Relaxed structures: P63/mmc Mg(10-10) on I41/amd YSi2(103)

9 cells of Mg(10-10) on 4 of YSi2(103), with [1-210] along [3-1-1]; the film is strained by +1.9% and −1.5% in the plane and −0.3% along its normal. The learned potential PET-MAD placed the film on the substrate, for up to three pairs of terminations. DFT then relaxed up to 6 Å on each side of the interface, with the rest of the substrate held and the rest of the film rigid, and the same atoms of each slab alone.

The strained slab of P63/mmc Mg(10-10) alone (Mg90), relaxed in r2SCAN+rVV10:
90
Lattice="1.9764 9.4018 0 -15.8109 0 0 0 0 25.6" pbc="T T F"
Mg -6.874 0.867 6.998
Mg -11.93 1.911 6.999
Mg -1.162 2.955 6.994
Mg -6.213 4.001 6.996
Mg -11.264 5.045 6.997
Mg -0.505 6.091 6.993
Mg -5.557 7.134 6.996
Mg -10.607 8.179 6.997
Mg 0.154 9.225 6.995
Mg -14.776 0.868 7.722
Mg -4.018 1.911 7.724
Mg -9.072 2.954 7.724
Mg -14.121 4.003 7.731
Mg -3.357 5.046 7.726
Mg -8.411 6.09 7.727
Mg -13.462 7.134 7.724
Mg -2.701 8.18 7.725
Mg -7.752 9.224 7.727
Mg -12.25 0.346 9.673
Mg -1.493 1.392 9.67
Mg -6.542 2.436 9.67
Mg -11.593 3.481 9.672
Mg -0.835 4.526 9.669
Mg -5.885 5.571 9.67
Mg -10.938 6.615 9.672
Mg -0.176 7.66 9.67
Mg -5.225 8.703 9.671
Mg -4.35 0.347 10.483
Mg -9.397 1.391 10.483
Mg -14.451 2.436 10.483
Mg -3.692 3.481 10.482
Mg -8.741 4.524 10.481
Mg -13.793 5.571 10.485
Mg -3.033 6.615 10.484
Mg -8.082 7.658 10.483
Mg -13.133 8.705 10.48
Mg -6.877 0.87 12.353
Mg -11.928 1.915 12.353
Mg -1.168 2.959 12.353
Mg -6.219 4.004 12.353
Mg -11.269 5.048 12.353
Mg -0.509 6.093 12.353
Mg -5.56 7.138 12.353
Mg -10.61 8.182 12.353
Mg 0.15 9.227 12.353
Mg -14.783 0.869 13.238
Mg -4.023 1.913 13.238
Mg -9.073 2.958 13.238
Mg -14.124 4.003 13.238
Mg -3.364 5.047 13.238
Mg -8.415 6.092 13.238
Mg -13.465 7.137 13.238
Mg -2.705 8.181 13.238
Mg -7.756 9.226 13.238
Mg -12.254 0.347 15.107
Mg -1.494 1.391 15.107
Mg -6.545 2.436 15.107
Mg -11.595 3.481 15.107
Mg -0.835 4.525 15.107
Mg -5.886 5.57 15.107
Mg -10.937 6.615 15.107
Mg -0.176 7.659 15.107
Mg -5.227 8.704 15.107
Mg -4.349 0.345 15.928
Mg -9.4 1.39 15.928
Mg -14.451 2.435 15.928
Mg -3.691 3.479 15.928
Mg -8.741 4.524 15.928
Mg -13.792 5.569 15.928
Mg -3.032 6.613 15.928
Mg -8.082 7.658 15.928
Mg -13.133 8.703 15.928
Mg -6.873 0.865 17.866
Mg -11.923 1.909 17.866
Mg -1.163 2.954 17.866
Mg -6.214 3.999 17.866
Mg -11.265 5.043 17.866
Mg -0.504 6.088 17.866
Mg -5.555 7.133 17.866
Mg -10.606 8.177 17.866
Mg 0.154 9.222 17.866
Mg -14.777 0.865 18.607
Mg -4.017 1.91 18.607
Mg -9.068 2.954 18.607
Mg -14.118 3.999 18.607
Mg -3.358 5.043 18.607
Mg -8.409 6.088 18.607
Mg -13.46 7.133 18.607
Mg -2.7 8.178 18.607
Mg -7.75 9.222 18.607
